Relaxed structures from a DFT study of CHCCCHC adsorbed on Si-terminated C49-TiSi2(021) (axes a < c < b)

They can include metastable forms and reference structures, such as a clean host or a free molecule. Learned potentials proposed many of the starting structures, and made any amorphous part.

A slab (C5H2Si60Ti30), relaxed in rev-vdW-DF2 with the first 50 atoms held:
97
Lattice="11.7086 0 0 -1.6479 11.592 0 0 0 25" pbc="T T F"
Si 1.822 2.099 6
Si 10.859 4.418 6
Si 8.188 6.736 6
Si 5.517 9.055 6
Si 2.845 11.373 6
Si 8.806 2.053 6.371
Si 6.135 4.371 6.371
Si 3.464 6.689 6.371
Si 0.793 9.008 6.371
Si 9.83 11.326 6.371
Ti 7.108 0.096 7.026
Ti 4.437 2.414 7.026
Ti 1.766 4.732 7.026
Ti -0.906 7.051 7.026
Ti 8.132 9.369 7.026
Ti 11.299 2.226 7.299
Ti 8.627 4.544 7.299
Ti 5.956 6.863 7.299
Ti 3.285 9.181 7.299
Ti 0.614 11.499 7.299
Si 9.6 0.269 7.954
Si 6.929 2.587 7.954
Si 4.258 4.906 7.954
Si 1.586 7.224 7.954
Si -1.085 9.543 7.954
Si 4.876 0.222 8.325
Si 2.205 2.541 8.325
Si -0.466 4.859 8.325
Si 8.571 7.177 8.325
Si 5.9 9.496 8.325
Si 0.732 0.844 9.162
Si 9.77 3.162 9.162
Si 7.098 5.481 9.162
Si 4.427 7.799 9.162
Si 1.756 10.117 9.162
Si 7.717 0.797 9.533
Si 5.045 3.115 9.533
Si 2.374 5.434 9.533
Si -0.297 7.752 9.533
Si 8.74 10.07 9.533
Ti 3.347 1.158 10.188
Ti 0.676 3.477 10.188
Ti 9.713 5.795 10.188
Ti 7.042 8.114 10.188
Ti 4.371 10.432 10.188
Ti 10.209 0.97 10.46
Ti 7.538 3.289 10.46
Ti 4.866 5.607 10.46
Ti 2.195 7.926 10.46
Ti -0.476 10.244 10.46
Si 5.839 1.336 11.131
Si 3.17 3.658 11.138
Si 0.519 5.96 11.054
Si 9.511 8.306 11.095
Si 6.863 10.596 11.159
Si 1.146 1.31 11.533
Si 10.177 3.607 11.497
Si 7.493 5.908 11.481
Si 4.835 8.245 11.5
Si 2.161 10.641 11.52
Si 8.726 1.933 12.338
Si 6.036 4.229 12.32
Si 0.705 8.988 12.339
Si 9.727 11.233 12.333
Si 3.438 6.595 12.476
Si 10.295 6.477 12.623
Si 3.922 1.817 12.805
Si 1.275 4.203 12.819
Si 4.933 11.099 12.776
Si 7.607 8.77 12.864
Ti 8.608 4.483 13.343
Ti 3.202 9.194 13.268
Ti 11.278 2.205 13.391
Ti 1.055 6.8 13.411
Ti 5.988 6.771 13.376
Ti 0.571 11.421 13.447
Ti 10.183 8.985 13.526
Ti 6.471 2.029 13.598
Ti 3.828 4.324 13.571
Ti 7.472 11.314 13.631
Si 8.567 6.949 14.328
Si 4.8 0.145 14.363
Si 2.118 2.474 14.35
Si -0.585 4.874 14.396
Si 5.7 9.43 14.455
Si 6.243 4.42 14.642
Si 8.892 2.133 14.661
Si 9.889 11.406 14.65
Si 4.166 7.5 14.919
Si 0.87 9.059 15.035
C 2.276 7.707 15.152
C -0.449 7.649 15.302
C 0.21 6.343 15.39
C 9.809 7.873 15.356
C 1.647 6.444 15.507
H 2.229 5.567 15.812
H 9.446 8.546 16.142

A slab (C5H2Si60Ti30), relaxed in rev-vdW-DF2 with the first 50 atoms held:
97
Lattice="11.7086 0 0 -1.6479 11.592 0 0 0 25" pbc="T T F"
Si 1.822 2.099 6
Si 10.859 4.418 6
Si 8.188 6.736 6
Si 5.517 9.055 6
Si 2.845 11.373 6
Si 8.806 2.053 6.371
Si 6.135 4.371 6.371
Si 3.464 6.689 6.371
Si 0.793 9.008 6.371
Si 9.83 11.326 6.371
Ti 7.108 0.096 7.026
Ti 4.437 2.414 7.026
Ti 1.766 4.732 7.026
Ti -0.906 7.051 7.026
Ti 8.132 9.369 7.026
Ti 11.299 2.226 7.299
Ti 8.627 4.544 7.299
Ti 5.956 6.863 7.299
Ti 3.285 9.181 7.299
Ti 0.614 11.499 7.299
Si 9.6 0.269 7.954
Si 6.929 2.587 7.954
Si 4.258 4.906 7.954
Si 1.586 7.224 7.954
Si -1.085 9.543 7.954
Si 4.876 0.222 8.325
Si 2.205 2.541 8.325
Si -0.466 4.859 8.325
Si 8.571 7.177 8.325
Si 5.9 9.496 8.325
Si 0.732 0.844 9.162
Si 9.77 3.162 9.162
Si 7.098 5.481 9.162
Si 4.427 7.799 9.162
Si 1.756 10.117 9.162
Si 7.717 0.797 9.533
Si 5.045 3.115 9.533
Si 2.374 5.434 9.533
Si -0.297 7.752 9.533
Si 8.74 10.07 9.533
Ti 3.347 1.158 10.188
Ti 0.676 3.477 10.188
Ti 9.713 5.795 10.188
Ti 7.042 8.114 10.188
Ti 4.371 10.432 10.188
Ti 10.209 0.97 10.46
Ti 7.538 3.289 10.46
Ti 4.866 5.607 10.46
Ti 2.195 7.926 10.46
Ti -0.476 10.244 10.46
Si 5.862 1.324 11.054
Si 3.144 3.67 11.095
Si 9.533 8.291 11.131
Si 6.864 10.613 11.138
Si 0.497 5.959 11.159
Si 1.127 1.271 11.481
Si 10.178 3.609 11.5
Si 7.504 6.005 11.52
Si 4.841 8.266 11.533
Si 2.163 10.563 11.497
Si 6.047 4.352 12.338
Si 3.361 6.597 12.333
Si 0.712 8.889 12.338
Si 9.732 11.184 12.32
Si 8.78 1.958 12.477
Si 3.93 1.84 12.622
Si 10.276 6.462 12.776
Si 7.616 8.772 12.805
Si 4.971 11.16 12.82
Si 1.24 4.133 12.863
Ti 8.544 4.558 13.268
Ti 0.596 11.439 13.343
Ti 11.33 2.134 13.376
Ti 6.398 2.164 13.411
Ti 5.914 6.785 13.447
Ti 3.265 9.161 13.391
Ti 3.816 4.349 13.525
Ti 1.106 6.678 13.631
Ti 10.166 8.985 13.597
Ti 7.524 11.279 13.571
Si 2.201 2.312 14.327
Si 4.758 0.239 14.396
Si 8.495 7.1 14.364
Si 5.814 9.431 14.351
Si -0.667 4.795 14.456
Si 9.94 11.375 14.642
Si 3.523 6.769 14.65
Si 0.878 9.089 14.661
Si 9.509 2.865 14.919
Si 6.211 4.425 15.034
C 7.619 3.074 15.151
C 4.893 3.014 15.302
C 5.553 1.71 15.39
C 3.442 3.238 15.355
C 6.989 1.812 15.508
H 7.571 0.936 15.816
H 3.078 3.912 16.139

A slab (C5H2Si60Ti30), relaxed in rev-vdW-DF2 with the first 50 atoms held:
97
Lattice="11.7086 0 0 -1.6479 11.592 0 0 0 25" pbc="T T F"
Si 1.822 2.099 6
Si 10.859 4.418 6
Si 8.188 6.736 6
Si 5.517 9.055 6
Si 2.845 11.373 6
Si 8.806 2.053 6.371
Si 6.135 4.371 6.371
Si 3.464 6.689 6.371
Si 0.793 9.008 6.371
Si 9.83 11.326 6.371
Ti 7.108 0.096 7.026
Ti 4.437 2.414 7.026
Ti 1.766 4.732 7.026
Ti -0.906 7.051 7.026
Ti 8.132 9.369 7.026
Ti 11.299 2.226 7.299
Ti 8.627 4.544 7.299
Ti 5.956 6.863 7.299
Ti 3.285 9.181 7.299
Ti 0.614 11.499 7.299
Si 9.6 0.269 7.954
Si 6.929 2.587 7.954
Si 4.258 4.906 7.954
Si 1.586 7.224 7.954
Si -1.085 9.543 7.954
Si 4.876 0.222 8.325
Si 2.205 2.541 8.325
Si -0.466 4.859 8.325
Si 8.571 7.177 8.325
Si 5.9 9.496 8.325
Si 0.732 0.844 9.162
Si 9.77 3.162 9.162
Si 7.098 5.481 9.162
Si 4.427 7.799 9.162
Si 1.756 10.117 9.162
Si 7.717 0.797 9.533
Si 5.045 3.115 9.533
Si 2.374 5.434 9.533
Si -0.297 7.752 9.533
Si 8.74 10.07 9.533
Ti 3.347 1.158 10.188
Ti 0.676 3.477 10.188
Ti 9.713 5.795 10.188
Ti 7.042 8.114 10.188
Ti 4.371 10.432 10.188
Ti 10.209 0.97 10.46
Ti 7.538 3.289 10.46
Ti 4.866 5.607 10.46
Ti 2.195 7.926 10.46
Ti -0.476 10.244 10.46
Si 5.821 1.352 11.082
Si 3.173 3.653 11.143
Si 0.503 5.966 11.145
Si 9.542 8.292 11.14
Si 6.885 10.595 11.088
Si 1.147 1.325 11.527
Si 10.189 3.641 11.547
Si 7.53 5.971 11.534
Si 4.799 8.245 11.475
Si 2.14 10.562 11.483
Si 0.696 8.878 12.33
Si 9.748 11.222 12.319
Si 8.727 1.98 12.369
Si 6.06 4.335 12.356
Si 3.38 6.539 12.355
Si 4.959 11.116 12.615
Si 3.923 1.794 12.76
Si 1.259 4.128 12.824
Si 10.304 6.46 12.822
Si 7.645 8.818 12.82
Ti 5.901 6.895 13.335
Ti 3.247 9.139 13.317
Ti 11.236 2.154 13.403
Ti 8.608 4.484 13.433
Ti 0.584 11.434 13.355
Ti 6.441 2.112 13.487
Ti 7.45 11.349 13.512
Ti 1.143 6.673 13.626
Ti 10.169 9.018 13.604
Ti 3.844 4.221 13.677
Si 4.849 0.027 14.295
Si 2.086 2.381 14.336
Si 5.701 9.424 14.332
Si -0.518 4.78 14.386
Si 8.525 7.128 14.383
Si 9.893 11.419 14.635
Si 6.294 4.784 14.737
Si 3.601 6.731 14.675
Si 0.892 9.088 14.651
Si 8.787 2.073 14.883
C 5.165 3.288 15.049
C 6.143 0.958 15.34
C 7.567 0.553 15.403
C 6.412 10.791 15.391
C 5.934 2.326 15.73
H 7.293 10.576 16.008
H 6.699 2.681 16.442

A slab (C5H2Si60Ti30), relaxed in rev-vdW-DF2 with the first 50 atoms held:
97
Lattice="11.7086 0 0 -1.6479 11.592 0 0 0 25" pbc="T T F"
Si 1.822 2.099 6
Si 10.859 4.418 6
Si 8.188 6.736 6
Si 5.517 9.055 6
Si 2.845 11.373 6
Si 8.806 2.053 6.371
Si 6.135 4.371 6.371
Si 3.464 6.689 6.371
Si 0.793 9.008 6.371
Si 9.83 11.326 6.371
Ti 7.108 0.096 7.026
Ti 4.437 2.414 7.026
Ti 1.766 4.732 7.026
Ti -0.906 7.051 7.026
Ti 8.132 9.369 7.026
Ti 11.299 2.226 7.299
Ti 8.627 4.544 7.299
Ti 5.956 6.863 7.299
Ti 3.285 9.181 7.299
Ti 0.614 11.499 7.299
Si 9.6 0.269 7.954
Si 6.929 2.587 7.954
Si 4.258 4.906 7.954
Si 1.586 7.224 7.954
Si -1.085 9.543 7.954
Si 4.876 0.222 8.325
Si 2.205 2.541 8.325
Si -0.466 4.859 8.325
Si 8.571 7.177 8.325
Si 5.9 9.496 8.325
Si 0.732 0.844 9.162
Si 9.77 3.162 9.162
Si 7.098 5.481 9.162
Si 4.427 7.799 9.162
Si 1.756 10.117 9.162
Si 7.717 0.797 9.533
Si 5.045 3.115 9.533
Si 2.374 5.434 9.533
Si -0.297 7.752 9.533
Si 8.74 10.07 9.533
Ti 3.347 1.158 10.188
Ti 0.676 3.477 10.188
Ti 9.713 5.795 10.188
Ti 7.042 8.114 10.188
Ti 4.371 10.432 10.188
Ti 10.209 0.97 10.46
Ti 7.538 3.289 10.46
Ti 4.866 5.607 10.46
Ti 2.195 7.926 10.46
Ti -0.476 10.244 10.46
Si 5.848 1.346 11.14
Si 3.162 3.644 11.092
Si 0.516 5.969 11.116
Si 9.542 8.296 11.124
Si 6.857 10.601 11.172
Si 1.158 1.323 11.519
Si 10.186 3.645 11.507
Si 7.506 5.954 11.507
Si 4.823 8.251 11.498
Si 2.166 10.602 11.501
Si 8.703 1.968 12.318
Si 0.705 8.904 12.335
Si 9.751 11.219 12.317
Si 6.05 4.317 12.393
Si 3.393 6.556 12.354
Si 10.351 6.461 12.729
Si 3.919 1.827 12.761
Si 1.233 4.143 12.771
Si 7.653 8.775 12.85
Si 4.948 11.15 12.846
Ti 11.255 2.187 13.326
Ti 8.609 4.522 13.324
Ti 5.921 6.846 13.34
Ti 3.276 9.169 13.318
Ti 0.598 11.435 13.359
Ti 3.739 4.307 13.482
Ti 6.447 2.113 13.629
Ti 1.152 6.693 13.587
Ti 10.188 9.001 13.59
Ti 7.538 11.399 13.614
Si 4.732 0.187 14.33
Si 2.1 2.441 14.311
Si -0.548 4.776 14.337
Si 8.624 7.028 14.307
Si 5.984 9.576 14.439
Si 8.894 2.202 14.629
Si 9.933 11.451 14.627
Si 5.997 4.523 14.806
Si 0.776 9.046 14.76
Si 3.363 6.307 14.933
C 2.381 8.086 15.099
C 4.827 8.481 15.412
C 4.983 7.058 15.482
C 6.147 6.261 15.561
C 3.454 8.941 15.552
H 3.266 9.875 16.09
H 7 6.588 16.166

A slab (C5H2Si60Ti30), relaxed in rev-vdW-DF2 with the first 50 atoms held:
97
Lattice="11.7086 0 0 -1.6479 11.592 0 0 0 25" pbc="T T F"
Si 1.822 2.099 6
Si 10.859 4.418 6
Si 8.188 6.736 6
Si 5.517 9.055 6
Si 2.845 11.373 6
Si 8.806 2.053 6.371
Si 6.135 4.371 6.371
Si 3.464 6.689 6.371
Si 0.793 9.008 6.371
Si 9.83 11.326 6.371
Ti 7.108 0.096 7.026
Ti 4.437 2.414 7.026
Ti 1.766 4.732 7.026
Ti -0.906 7.051 7.026
Ti 8.132 9.369 7.026
Ti 11.299 2.226 7.299
Ti 8.627 4.544 7.299
Ti 5.956 6.863 7.299
Ti 3.285 9.181 7.299
Ti 0.614 11.499 7.299
Si 9.6 0.269 7.954
Si 6.929 2.587 7.954
Si 4.258 4.906 7.954
Si 1.586 7.224 7.954
Si -1.085 9.543 7.954
Si 4.876 0.222 8.325
Si 2.205 2.541 8.325
Si -0.466 4.859 8.325
Si 8.571 7.177 8.325
Si 5.9 9.496 8.325
Si 0.732 0.844 9.162
Si 9.77 3.162 9.162
Si 7.098 5.481 9.162
Si 4.427 7.799 9.162
Si 1.756 10.117 9.162
Si 7.717 0.797 9.533
Si 5.045 3.115 9.533
Si 2.374 5.434 9.533
Si -0.297 7.752 9.533
Si 8.74 10.07 9.533
Ti 3.347 1.158 10.188
Ti 0.676 3.477 10.188
Ti 9.713 5.795 10.188
Ti 7.042 8.114 10.188
Ti 4.371 10.432 10.188
Ti 10.209 0.97 10.46
Ti 7.538 3.289 10.46
Ti 4.866 5.607 10.46
Ti 2.195 7.926 10.46
Ti -0.476 10.244 10.46
Si 5.85 1.339 11.135
Si 3.189 3.66 11.131
Si 0.485 5.989 11.101
Si 9.537 8.29 11.146
Si 6.871 10.602 11.144
Si 1.101 1.265 11.475
Si 10.139 3.6 11.48
Si 7.495 5.949 11.508
Si 4.845 8.277 11.505
Si 2.17 10.597 11.511
Si 8.69 1.909 12.323
Si 6 4.26 12.326
Si 9.738 11.138 12.348
Si 3.376 6.604 12.353
Si 0.723 8.926 12.36
Si 1.236 4.151 12.677
Si 10.273 6.424 12.75
Si 3.956 1.851 12.819
Si 7.633 8.764 12.832
Si 4.97 11.11 12.82
Ti 11.235 2.147 13.287
Ti 8.536 4.471 13.323
Ti 5.902 6.808 13.331
Ti 3.278 9.156 13.334
Ti 0.564 11.474 13.329
Ti 6.465 2.068 13.619
Ti 1.098 6.681 13.574
Ti 7.512 11.306 13.634
Ti 3.71 4.409 13.668
Ti 10.23 8.824 13.697
Si 1.999 2.38 14.206
Si 11.043 4.609 14.239
Si 8.448 7.003 14.334
Si 4.833 0.164 14.38
Si 5.828 9.4 14.366
Si 8.902 2.133 14.642
Si 6.168 4.482 14.639
Si 3.529 6.908 14.682
Si 9.968 11.34 14.667
Si 0.997 9.357 14.752
C -0.112 7.866 15.089
C 0.532 5.437 15.493
C 2.456 3.604 15.628
C 1.624 4.643 15.781
C 0.525 6.85 15.823
H 3.093 3.238 16.443
H 1.282 7.117 16.576
